Relaxed crystal structures

Cu3SbTe4 (Pmn21), relaxed in r2SCAN:
{"group": "Pmn2_1", "cell": {"a": 8.552, "b": 7.36, "c": 7.075}, "sites": [["Sb", "2a", 0, 0.8327, 0], ["Cu", "2a", 0, 0.1674, 0.5003], ["Cu", "4b", 0.2503, 0.331, -0.0016], ["Te", "2a", 0, 0.8338, 0.4039], ["Te", "2a", 0, 0.1929, 0.8614], ["Te", "4b", 0.2291, 0.3474, 0.3597]]}

Cu3SbTe4 (P-43m), relaxed in r2SCAN:
{"group": "P-43m", "cell": {"a": 6.06}, "sites": [["Sb", "1a", 0, 0, 0], ["Cu", "3c", 0, 0.5, 0.5], ["Te", "4e", 0.2704, 0.2704, 0.2704]]}

Cu3AsTe4 (P63mc), relaxed in r2SCAN:
{"group": "P6_3mc", "cell": {"a": 8.392, "c": 6.93}, "sites": [["As", "2b", "1/3", "2/3", 0], ["Cu", "6c", 0.8321, 0.1679, -0.003], ["Te", "2b", "1/3", "2/3", 0.3876], ["Te", "6c", 0.8415, 0.1585, 0.3641]]}

BiCu3Te4 (P-43m), relaxed in r2SCAN:
{"group": "P-43m", "cell": {"a": 6.12}, "sites": [["Bi", "1a", 0, 0, 0], ["Cu", "3c", 0, 0.5, 0.5], ["Te", "4e", 0.276, 0.276, 0.276]]}
